Relaxed structures: Pm-3m TlCl(100) on R-3m KSmS2(10-14)

10 cells of TlCl(100) on 4 of KSmS2(10-14), with [031] along [4-40-1]; the film is strained by +2.5% and −3.1% in the plane and +0.5% along its normal. The learned potential PET-MAD placed the film on the substrate, for up to three pairs of terminations. DFT then relaxed up to 6 Å on each side of the interface, with the rest of the substrate held and the rest of the film rigid, and the same atoms of each slab alone.

The interface (50 Cl, 28 K, 56 S, 28 Sm and 50 Tl atoms), relaxed in r2SCAN+rVV10:
212
Lattice="8.2287 8.6984 0 -8.2287 8.6984 0 0 0 53.76" pbc="T T F"
K -4.11 5.795 7.319
K 0.004 5.795 7.319
K 4.119 5.795 7.319
S -6.17 8.332 7.296
S -2.055 8.332 7.296
S 2.059 8.332 7.296
S 6.173 8.332 7.296
K 0.004 14.493 7.319
S -2.057 3.274 7.643
S 2.057 3.274 7.643
S -2.057 11.972 7.643
S 2.057 11.972 7.643
Sm 0 1.358 7.668
Sm -4.114 10.056 7.668
Sm 0 10.056 7.668
Sm 4.115 10.056 7.668
S -0.001 1.486 10.3
S -4.115 10.185 10.3
S -0.001 10.185 10.3
S 4.114 10.185 10.3
Sm -2.058 3.388 10.384
Sm 2.056 3.388 10.384
K -6.171 7.685 10.373
K -2.057 7.685 10.373
K 2.057 7.685 10.373
K 6.171 7.685 10.373
Sm -2.058 12.086 10.384
Sm 2.056 12.086 10.384
S -4.116 5.24 10.564
S -0.002 5.24 10.564
S 4.113 5.24 10.564
S -0.001 13.938 10.564
S -2.057 3.343 13.147
S 2.057 3.343 13.147
S -2.057 12.041 13.147
S 2.057 12.041 13.147
K 0 0.914 13.313
Sm -4.114 5.263 13.313
Sm 0 5.263 13.313
Sm 4.114 5.263 13.313
K -4.114 9.612 13.313
K 0 9.612 13.313
K 4.114 9.612 13.313
Sm 0 13.962 13.313
S -6.171 7.184 13.478
S -2.057 7.184 13.478
S 2.057 7.184 13.478
S 6.171 7.184 13.478
S -4.114 5.289 16.132
S 0 5.289 16.132
S 4.114 5.289 16.132
S 0 13.987 16.132
K -2.057 2.86 16.297
K 2.057 2.86 16.297
Sm -6.171 7.209 16.297
Sm -2.057 7.209 16.297
Sm 2.057 7.209 16.297
Sm 6.171 7.209 16.297
K -2.057 11.558 16.297
K 2.057 11.558 16.297
S 0 0.431 16.463
S -4.114 9.13 16.463
S 0 9.13 16.463
S 4.114 9.13 16.463
S -6.171 7.235 19.116
S -2.057 7.235 19.116
S 2.057 7.235 19.116
S 6.171 7.235 19.116
Sm 0 0.457 19.282
K -4.114 4.806 19.282
K 0 4.806 19.282
K 4.114 4.806 19.282
Sm -4.114 9.155 19.282
Sm 0 9.155 19.282
Sm 4.114 9.155 19.282
K 0 13.505 19.282
S -2.057 2.377 19.448
S 2.057 2.377 19.448
S -2.057 11.076 19.448
S 2.057 11.076 19.448
S -0.012 0.454 22.11
S -4.107 9.152 22.108
S 0.002 9.159 22.111
S 4.107 9.155 22.104
K -2.045 6.76 22.248
K 6.163 6.756 22.241
Sm -2.067 2.34 22.271
Sm 2.056 2.331 22.274
K -6.169 6.768 22.269
K 2.037 6.758 22.271
Sm -2.048 11.044 22.271
Sm 2.045 11.05 22.277
S -4.124 12.991 22.31
S 0 13.008 22.339
S -0.002 4.29 22.364
S 4.112 13.005 22.371
Sm 0.014 4.396 25.047
Sm 4.113 4.418 24.996
Sm -0.035 13.168 25.035
S -2.073 2.478 25.071
S 2.054 2.46 25.056
Sm -4.133 4.427 25.058
S -2.045 11.2 25.055
S 2.068 11.18 25.053
S -2.07 6.228 25.321
S -2.09 14.936 25.348
S 2.027 6.196 25.41
K 4.022 8.632 25.351
K -4.03 8.766 25.404
S 2.057 14.931 25.395
K 8.172 8.718 25.458
K 0.018 8.769 25.627
Tl -6.02 7.958 28.141
Tl 5.493 10.039 28.132
Tl 0.563 11.902 28.072
Tl 3.855 4.832 28.222
Tl -0.985 6.336 28.203
Cl -0.213 9.232 28.9
Cl -0.287 0.345 29.452
Cl -1.894 3.748 29.477
Cl -3.487 7.261 29.512
Cl 4.58 7.346 29.502
Cl 2.913 10.969 29.483
Cl -5.108 10.78 29.55
Cl -1.885 12.631 29.71
Cl 1.39 14.351 29.673
Cl 1.538 5.473 29.786
Tl -2.624 9.901 31.026
Tl 2.139 8.296 31.081
Tl 0.632 2.849 31.202
Tl -1.142 15.249 31.25
Tl -4.34 4.72 31.281
Tl -1.031 6.392 31.748
Tl -5.957 8.223 31.704
Tl 5.496 9.941 31.714
Tl 0.539 11.748 31.742
Tl 3.886 4.67 31.791
Cl -0.26 0.37 33.404
Cl -1.873 3.844 33.367
Cl -3.53 7.304 33.396
Cl 4.628 7.386 33.374
Cl -0.239 9.04 33.359
Cl -5.15 10.769 33.406
Cl 3.056 10.824 33.393
Cl 1.397 14.289 33.406
Cl 1.38 5.58 33.465
Cl -1.859 12.545 33.496
Tl 0.578 2.975 35.323
Tl -4.359 4.715 35.323
Tl 3.869 4.715 35.323
Tl -1.068 6.454 35.323
Tl -6.005 8.194 35.323
Tl 2.224 8.194 35.323
Tl -2.713 9.934 35.323
Tl 5.515 9.934 35.323
Tl 0.578 11.673 35.323
Tl -1.068 15.153 35.323
Cl -0.245 0.366 37.232
Cl -1.891 3.845 37.232
Cl 1.401 5.585 37.232
Cl -3.536 7.324 37.232
Cl 4.692 7.324 37.232
Cl -0.245 9.064 37.232
Cl -5.182 10.804 37.232
Cl 3.046 10.804 37.232
Cl -1.891 12.543 37.232
Cl 1.401 14.283 37.232
Tl 0.578 2.975 39.14
Tl -4.359 4.715 39.14
Tl 3.869 4.715 39.14
Tl -1.068 6.454 39.14
Tl -6.005 8.194 39.14
Tl 2.224 8.194 39.14
Tl -2.713 9.934 39.14
Tl 5.515 9.934 39.14
Tl 0.578 11.673 39.14
Tl -1.068 15.153 39.14
Cl -0.245 0.366 41.048
Cl -1.891 3.845 41.048
Cl 1.401 5.585 41.048
Cl -3.536 7.324 41.048
Cl 4.692 7.324 41.048
Cl -0.245 9.064 41.048
Cl -5.182 10.804 41.048
Cl 3.046 10.804 41.048
Cl -1.891 12.543 41.048
Cl 1.401 14.283 41.048
Tl 0.574 2.972 42.735
Tl -4.363 4.712 42.735
Tl 2.22 8.191 42.735
Tl -2.717 9.931 42.735
Tl -1.072 15.15 42.735
Tl 3.864 4.713 43.279
Tl -1.073 6.452 43.279
Tl -6.01 8.192 43.279
Tl 5.51 9.932 43.279
Tl 0.573 11.671 43.279
Cl -1.889 3.847 44.916
Cl 4.694 7.327 44.916
Cl -0.243 9.066 44.916
Cl -5.181 10.806 44.916
Cl 1.402 14.285 44.916
Cl -0.256 0.361 45.027
Cl 1.39 5.58 45.027
Cl -3.547 7.32 45.027
Cl 3.036 10.799 45.027
Cl -1.901 12.539 45.027
Tl 0.579 2.963 46.459
Tl -4.359 4.703 46.459
Tl 2.224 8.182 46.459
Tl -2.713 9.922 46.459
Tl -1.067 15.141 46.459

The strained slab of Pm-3m TlCl(100) alone (50 Cl and 50 Tl atoms), relaxed in r2SCAN+rVV10:
100
Lattice="8.2287 8.6984 0 -8.2287 8.6984 0 0 0 32" pbc="T T F"
Tl 3.864 4.707 6.816
Tl -1.074 6.448 6.817
Tl -6.013 8.187 6.816
Tl 5.508 9.928 6.816
Tl 0.57 11.667 6.816
Cl -1.898 3.842 8.214
Cl 4.685 7.321 8.214
Cl -0.253 9.061 8.214
Cl -5.189 10.8 8.214
Cl 1.393 14.28 8.214
Cl -0.252 0.364 8.336
Cl 1.394 5.582 8.336
Cl -3.543 7.322 8.335
Cl 3.039 10.802 8.336
Cl -1.898 12.541 8.336
Tl 0.571 2.973 9.947
Tl -4.366 4.714 9.947
Tl 2.217 8.193 9.946
Tl -2.721 9.932 9.947
Tl -1.075 15.152 9.947
Tl 3.863 4.715 10.502
Tl -1.074 6.454 10.502
Tl -6.012 8.194 10.502
Tl 5.508 9.934 10.502
Tl 0.571 11.674 10.502
Cl -0.25 0.366 12.209
Cl -1.895 3.845 12.163
Cl 1.396 5.585 12.209
Cl -3.541 7.325 12.209
Cl 4.688 7.325 12.163
Cl -0.249 9.064 12.163
Cl -5.187 10.804 12.163
Cl 3.042 10.804 12.209
Cl -1.895 12.544 12.209
Cl 1.396 14.283 12.163
Tl 0.575 2.976 14.108
Tl -4.362 4.716 14.108
Tl 3.867 4.716 14.108
Tl -1.071 6.456 14.108
Tl -6.008 8.195 14.108
Tl 2.221 8.195 14.108
Tl -2.716 9.935 14.108
Tl 5.512 9.935 14.108
Tl 0.575 11.675 14.108
Tl -1.071 15.154 14.108
Cl -0.248 0.367 16.016
Cl -1.893 3.846 16.016
Cl 1.398 5.586 16.016
Cl -3.539 7.325 16.016
Cl 4.69 7.325 16.016
Cl -0.248 9.065 16.016
Cl -5.185 10.805 16.016
Cl 3.044 10.805 16.016
Cl -1.894 12.544 16.016
Cl 1.398 14.284 16.016
Tl 0.575 2.976 17.924
Tl -4.362 4.716 17.924
Tl 3.867 4.716 17.924
Tl -1.071 6.456 17.924
Tl -6.008 8.195 17.924
Tl 2.221 8.195 17.924
Tl -2.716 9.935 17.924
Tl 5.512 9.935 17.924
Tl 0.575 11.675 17.924
Tl -1.071 15.154 17.924
Cl -0.248 0.367 19.833
Cl -1.893 3.846 19.833
Cl 1.398 5.586 19.833
Cl -3.539 7.325 19.833
Cl 4.69 7.325 19.833
Cl -0.248 9.065 19.833
Cl -5.185 10.805 19.833
Cl 3.044 10.805 19.833
Cl -1.894 12.544 19.833
Cl 1.398 14.284 19.833
Tl 0.571 2.973 21.52
Tl -4.366 4.713 21.52
Tl 2.217 8.192 21.52
Tl -2.72 9.932 21.52
Tl -1.074 15.151 21.52
Tl 3.862 4.714 22.063
Tl -1.076 6.453 22.063
Tl -6.013 8.193 22.063
Tl 5.507 9.933 22.063
Tl 0.57 11.672 22.063
Cl -1.892 3.849 23.701
Cl 4.691 7.328 23.701
Cl -0.246 9.068 23.701
Cl -5.183 10.807 23.701
Cl 1.399 14.287 23.701
Cl -0.258 0.362 23.812
Cl 1.387 5.581 23.812
Cl -3.55 7.321 23.812
Cl 3.033 10.8 23.812
Cl -1.904 12.54 23.812
Tl 0.576 2.964 25.244
Tl -4.361 4.704 25.244
Tl 2.221 8.183 25.244
Tl -2.716 9.923 25.244
Tl -1.07 15.142 25.244
